Relaxed structures from a DFT study of these cases:
- Ti (P63/mmc)
- pseudomorphic Ti on Ru(0001)

They can include metastable forms and reference structures, such as a clean host or a free molecule. Learned potentials proposed many of the starting structures, and made any amorphous part.

Whole layers (Ru8Ti, net moment 1.2 μB), relaxed in r2SCAN+rVV10 with the first 2 atoms held:
9
Lattice="2.6966 0 0 1.3483 2.3353 0 0 0 36.9" pbc="T T F"
Ru 0 0 2
Ru 2.697 1.557 4.127
Ru 0 0 6.242
Ru 2.697 1.557 8.38
Ru 0 0 10.509
Ru 2.697 1.557 12.642
Ru 0 0 14.75
Ru 2.697 1.557 16.867
Ti 2.697 0 19.134

Whole layers (Ru8Ti, net moment 1.2 μB), relaxed in r2SCAN+rVV10 with the first 2 atoms held:
9
Lattice="2.6966 0 0 1.3483 2.3353 0 0 0 36.9" pbc="T T F"
Ru 0 0 2
Ru 2.697 1.557 4.127
Ru 0 0 6.243
Ru 2.697 1.556 8.378
Ru 1.348 2.335 10.51
Ru 2.697 1.556 12.651
Ru 1.348 2.334 14.744
Ru 2.697 1.555 16.878
Ti 1.348 0.777 19.16

Whole layers (Ru8Ti, net moment 1 μB), relaxed in r2SCAN+rVV10 with the first 2 atoms held:
9
Lattice="2.6966 0 0 1.3483 2.3353 0 0 0 36.9" pbc="T T F"
Ru 0 0 2
Ru 2.697 1.557 4.127
Ru 0.001 0.001 6.242
Ru 2.696 1.556 8.379
Ru 4.042 2.334 10.51
Ru 2.693 1.555 12.641
Ru 4.034 2.33 14.747
Ru 2.697 1.558 16.888
Ti 0.599 0.357 19.076

Whole layers (Ru8Ti, net moment 0.2 μB), relaxed in PBEsol with the first 2 atoms held:
9
Lattice="2.6911 0 0 1.3456 2.3306 0 0 0 36.8247" pbc="T T F"
Ru 0 0 1.996
Ru 2.691 1.554 4.118
Ru 0.001 0.001 6.231
Ru 2.691 1.554 8.365
Ru 2.691 0 10.493
Ru 2.69 1.553 12.621
Ru 4.027 2.325 14.725
Ru 2.692 1.554 16.863
Ti 0.608 0.355 19.036

Whole layers (Ru8Ti, net moment 0.1 μB), relaxed in rev-vdW-DF2 with the first 2 atoms held:
9
Lattice="2.7103 0 0 1.3552 2.3472 0 0 0 37.0874" pbc="T T F"
Ru 0 0 2.01
Ru 2.71 1.565 4.148
Ru 0.001 0.001 6.275
Ru 2.709 1.564 8.424
Ru 4.064 2.346 10.566
Ru 2.707 1.562 12.709
Ru 4.053 2.339 14.826
Ru 2.711 1.563 16.985
Ti 0.616 0.36 19.162

Whole layers (Ru8Ti, net moment 0.6 μB), relaxed in RPBE with the first 2 atoms held:
9
Lattice="2.7344 0 0 1.3672 2.3681 0 0 0 37.4173" pbc="T T F"
Ru 0 0 2.028
Ru 2.734 1.579 4.184
Ru 0 0.001 6.329
Ru 2.732 1.578 8.495
Ru 4.098 2.367 10.656
Ru 2.729 1.577 12.817
Ru 4.087 2.361 14.951
Ru 2.731 1.578 17.125
Ti 0.609 0.36 19.335

Whole layers (Ru8Ti2, net moment 0.8 μB), relaxed in r2SCAN+rVV10 with the first 2 atoms held:
10
Lattice="2.6966 0 0 1.3483 2.3353 0 0 0 36.9" pbc="T T F"
Ru 0 0 2
Ru 2.697 1.557 4.127
Ru 2.697 0.001 6.242
Ru 2.697 1.558 8.381
Ru 2.697 0.002 10.508
Ru 2.697 1.559 12.641
Ru 2.697 0.003 14.753
Ru 2.697 1.56 16.866
Ti 2.697 0.005 19.14
Ti 1.348 0.783 21.469

Whole layers (Ru8Ti2, net moment 0.7 μB), relaxed in r2SCAN+rVV10 with the first 2 atoms held:
10
Lattice="2.6966 0 0 1.3483 2.3353 0 0 0 36.9" pbc="T T F"
Ru 0 0 2
Ru 2.697 1.557 4.127
Ru 2.697 0.001 6.242
Ru 2.697 1.557 8.38
Ru 2.697 0.003 10.508
Ru 2.697 1.557 12.642
Ru 1.348 2.329 14.75
Ru 2.697 1.547 16.87
Ti 2.697 0.263 19.138
Ti 2.697 1.856 21.501

Whole layers (Ru8Ti2, net moment 0.9 μB), relaxed in r2SCAN+rVV10 with the first 2 atoms held:
10
Lattice="2.6966 0 0 1.3483 2.3353 0 0 0 36.9" pbc="T T F"
Ru 0 0 2
Ru 2.697 1.557 4.127
Ru 0.001 0.001 6.241
Ru 2.696 1.556 8.379
Ru 4.043 2.335 10.509
Ru 2.692 1.555 12.641
Ru 4.031 2.328 14.747
Ru 2.683 1.55 16.88
Ti 0.574 0.332 19.097
Ti 1.961 1.133 21.474

Whole layers (Ru8Ti2, net moment 0.9 μB), relaxed in r2SCAN+rVV10 with the first 2 atoms held:
10
Lattice="2.6966 0 0 1.3483 2.3353 0 0 0 36.9" pbc="T T F"
Ru 0 0 2
Ru 2.697 1.557 4.127
Ru 0.002 0.001 6.242
Ru 2.698 1.557 8.379
Ru 0.002 0.001 10.509
Ru 2.696 1.556 12.643
Ru 4.035 2.329 14.748
Ru 2.692 1.553 16.881
Ti 0.603 0.346 19.103
Ti 3.282 1.892 21.484

Whole layers (Ru8Ti2), relaxed in PBEsol with the first 2 atoms held:
10
Lattice="2.6911 0 0 1.3456 2.3306 0 0 0 36.8247" pbc="T T F"
Ru 0 0 1.996
Ru 2.691 1.554 4.118
Ru 0 0 6.23
Ru 2.69 1.553 8.366
Ru 4.036 2.33 10.492
Ru 2.688 1.552 12.62
Ru 4.024 2.323 14.727
Ru 2.676 1.545 16.852
Ti 0.55 0.317 19.066
Ti 1.967 1.135 21.403

Whole layers (Ru8Ti2), relaxed in rev-vdW-DF2 with the first 2 atoms held:
10
Lattice="2.7103 0 0 1.3552 2.3472 0 0 0 37.0874" pbc="T T F"
Ru 0 0 2.01
Ru 2.71 1.565 4.148
Ru 0 0 6.273
Ru 2.709 1.564 8.424
Ru 1.355 2.347 10.566
Ru 2.708 1.563 12.707
Ru 4.053 2.34 14.828
Ru 2.695 1.556 16.971
Ti 0.543 0.313 19.192
Ti 1.973 1.139 21.534

Whole layers (Ru8Ti2, net moment 0.5 μB), relaxed in RPBE with the first 2 atoms held:
10
Lattice="2.7344 0 0 1.3672 2.3681 0 0 0 37.4173" pbc="T T F"
Ru 0 0 2.028
Ru 2.734 1.579 4.184
Ru 0.001 0 6.328
Ru 2.733 1.578 8.495
Ru 4.101 2.367 10.655
Ru 2.732 1.577 12.817
Ru 4.09 2.361 14.953
Ru 2.724 1.572 17.114
Ti 0.574 0.331 19.367
Ti 1.988 1.147 21.784

Whole layers (Ru8Ti3, net moment 0.8 μB), relaxed in r2SCAN+rVV10 with the first 2 atoms held:
11
Lattice="2.6966 0 0 1.3483 2.3353 0 0 0 36.9" pbc="T T F"
Ru 0 0 2
Ru 2.697 1.557 4.127
Ru 0.001 0.001 6.242
Ru 2.696 1.556 8.379
Ru 4.044 2.334 10.509
Ru 2.692 1.554 12.641
Ru 4.031 2.327 14.748
Ru 2.683 1.549 16.881
Ti 0.569 0.328 19.096
Ti 1.988 1.147 21.555
Ti 3.338 1.926 24.039

Whole layers (Ru8Ti3, net moment 0.5 μB), relaxed in PBEsol with the first 2 atoms held:
11
Lattice="2.6911 0 0 1.3456 2.3306 0 0 0 36.8247" pbc="T T F"
Ru 0 0 1.996
Ru 2.691 1.554 4.118
Ru 0.001 0.001 6.23
Ru 2.689 1.553 8.365
Ru 2.689 0 10.491
Ru 2.688 1.553 12.621
Ru 4.025 2.325 14.728
Ru 2.682 1.55 16.849
Ti 0.563 0.331 19.079
Ti 2.184 1.273 21.549
Ti 0.621 0.371 23.99

Whole layers (Ru8Ti3, net moment 0.4 μB), relaxed in rev-vdW-DF2 with the first 2 atoms held:
11
Lattice="2.7103 0 0 1.3552 2.3472 0 0 0 37.0874" pbc="T T F"
Ru 0 0 2.01
Ru 2.71 1.565 4.148
Ru 0.001 0.001 6.274
Ru 2.709 1.564 8.423
Ru 4.064 2.346 10.565
Ru 2.708 1.563 12.708
Ru 4.055 2.341 14.829
Ru 2.703 1.56 16.967
Ti 0.566 0.327 19.206
Ti 2.131 1.23 21.677
Ti 0.637 0.367 24.119

Whole layers (Ru8Ti3, net moment 0.7 μB), relaxed in RPBE with the first 2 atoms held:
11
Lattice="2.7344 0 0 1.3672 2.3681 0 0 0 37.4173" pbc="T T F"
Ru 0 0 2.028
Ru 2.734 1.579 4.184
Ru 0.001 0.001 6.329
Ru 2.733 1.578 8.496
Ru 4.1 2.367 10.655
Ru 2.731 1.577 12.817
Ru 4.09 2.361 14.955
Ru 2.728 1.575 17.111
Ti 0.577 0.333 19.375
Ti 2.06 1.19 21.888
Ti 0.631 0.365 24.39

Whole layers (Ru8Ti3, net moment 0.9 μB), relaxed in r2SCAN+rVV10 with the first 2 atoms held:
11
Lattice="2.6966 0 0 1.3483 2.3353 0 0 0 36.9" pbc="T T F"
Ru 0 0 2
Ru 2.697 1.557 4.127
Ru 0.001 0.001 6.242
Ru 2.696 1.557 8.379
Ru 2.696 0 10.509
Ru 2.693 1.556 12.642
Ru 4.033 2.329 14.749
Ru 2.688 1.553 16.878
Ti 0.575 0.333 19.101
Ti 2.009 1.161 21.562
Ti 0.625 0.363 24.044

Whole layers (Ru8Ti), relaxed in r2SCAN+rVV10 with the first 2 atoms held:
9
Lattice="2.6966 0 0 1.3483 2.3353 0 0 0 36.9" pbc="T T F"
Ru 0 0 2
Ru 2.697 1.557 4.127
Ru 0 0 6.241
Ru 2.697 1.557 8.384
Ru 2.697 0.002 10.517
Ru 2.697 1.563 12.621
Ru 2.697 0.006 14.747
Ti 2.697 1.489 16.949
Ru 1.348 1.437 18.922

Whole layers (Ru8Ti), relaxed in PBEsol with the first 2 atoms held:
9
Lattice="2.6911 0 0 1.3456 2.3306 0 0 0 36.8247" pbc="T T F"
Ru 0 0 1.996
Ru 2.691 1.554 4.118
Ru 0 0 6.229
Ru 2.691 1.554 8.369
Ru 2.691 0.002 10.5
Ru 2.691 1.559 12.603
Ru 2.691 0.006 14.723
Ti 2.691 1.499 16.93
Ru 1.346 1.452 18.907

Whole layers (Ru8Ti), relaxed in rev-vdW-DF2 with the first 2 atoms held:
9
Lattice="2.7103 0 0 1.3552 2.3472 0 0 0 37.0874" pbc="T T F"
Ru 0 0 2.01
Ru 2.71 1.565 4.148
Ru 1.355 2.347 6.273
Ru 2.71 1.564 8.428
Ru 2.71 0.001 10.572
Ru 2.71 1.569 12.689
Ru 2.71 0.005 14.828
Ti 2.71 1.503 17.038
Ru 1.355 1.449 19.023

Whole layers (Ru8Ti), relaxed in RPBE with the first 2 atoms held:
9
Lattice="2.7344 0 0 1.3672 2.3681 0 0 0 37.4173" pbc="T T F"
Ru 0 0 2.028
Ru 2.734 1.579 4.184
Ru 0 0 6.327
Ru 2.734 1.579 8.5
Ru 2.734 0.003 10.664
Ru 2.734 1.587 12.797
Ru 2.734 0.008 14.952
Ti 2.734 1.522 17.194
Ru 1.367 1.464 19.194
